Relaxed structures from a DFT study of a free-standing (001) film of 6 cation layers cut from monoclinic (P21/c) Hf0.5Zr0.5O2; Hf and Zr in alternate planes, at -1.5% biaxial strain, bare

They can include metastable forms, forms that only their symmetry keeps from distorting, and reference structures, such as a clean host or a free molecule. Many lattices were held, and may come from another functional. Learned potentials proposed many of the starting structures, and made any amorphous part.

A bulk crystal (Hf0.5Zr0.5O2), relaxed in r2SCAN+rVV10 with the lattice of the film's plane held:
{"group": "Pc", "cell": {"a": 5.032, "b": 5.13, "c": 5.346, "beta": 98.73}, "sites": [["Hf", "2a", 0.2792, 0.2087, 0.7083], ["O", "2a", 0.0739, 0.0843, 0.346], ["O", "2a", 0.4418, 0.4922, 0.9778], ["O", "2a", 0.5539, 0.0091, 0.0197], ["O", "2a", 0.928, 0.4116, 0.6587], ["Zr", "2a", 0.7233, 0.2911, 0.2894]]}

A film (6 Hf, 24 O and 6 Zr atoms), relaxed in r2SCAN+rVV10:
36
Lattice="5.0321 0 0 0 5.1295 0 0 0 29.4" pbc="T T F"
O 4.058 1.431 6.99
O 1.356 4.073 7.254
Hf 2.839 0.187 7.933
Zr 0.168 2.705 8.108
O 1.601 1.449 8.744
O 3.649 3.805 9.053
O 3.985 1.205 9.596
O 0.985 3.569 10.013
Hf 2.558 2.364 10.519
Zr 4.813 4.922 10.873
O 1.327 1.038 11.382
O 3.245 3.849 11.824
O 3.683 1.325 12.211
O 0.587 4.143 12.729
Hf 2.186 0.221 13.175
Zr 4.398 2.775 13.561
O 0.954 1.558 14.028
O 2.847 3.868 14.521
O 3.302 1.259 14.866
O 0.184 3.549 15.406
Hf 1.787 2.357 15.839
Zr 3.999 4.922 16.23
O 0.563 1.012 16.693
O 2.46 3.824 17.181
O 2.907 1.302 17.56
O 4.833 4.142 18.06
Hf 1.376 0.219 18.523
Zr 3.612 2.777 18.888
O 0.175 1.572 19.384
O 2.14 3.912 19.802
O 2.514 1.302 20.336
O 4.55 3.665 20.697
Hf 0.981 2.421 21.247
Zr 3.335 4.942 21.525
O 4.863 1.06 22.145
O 2.114 3.64 22.41
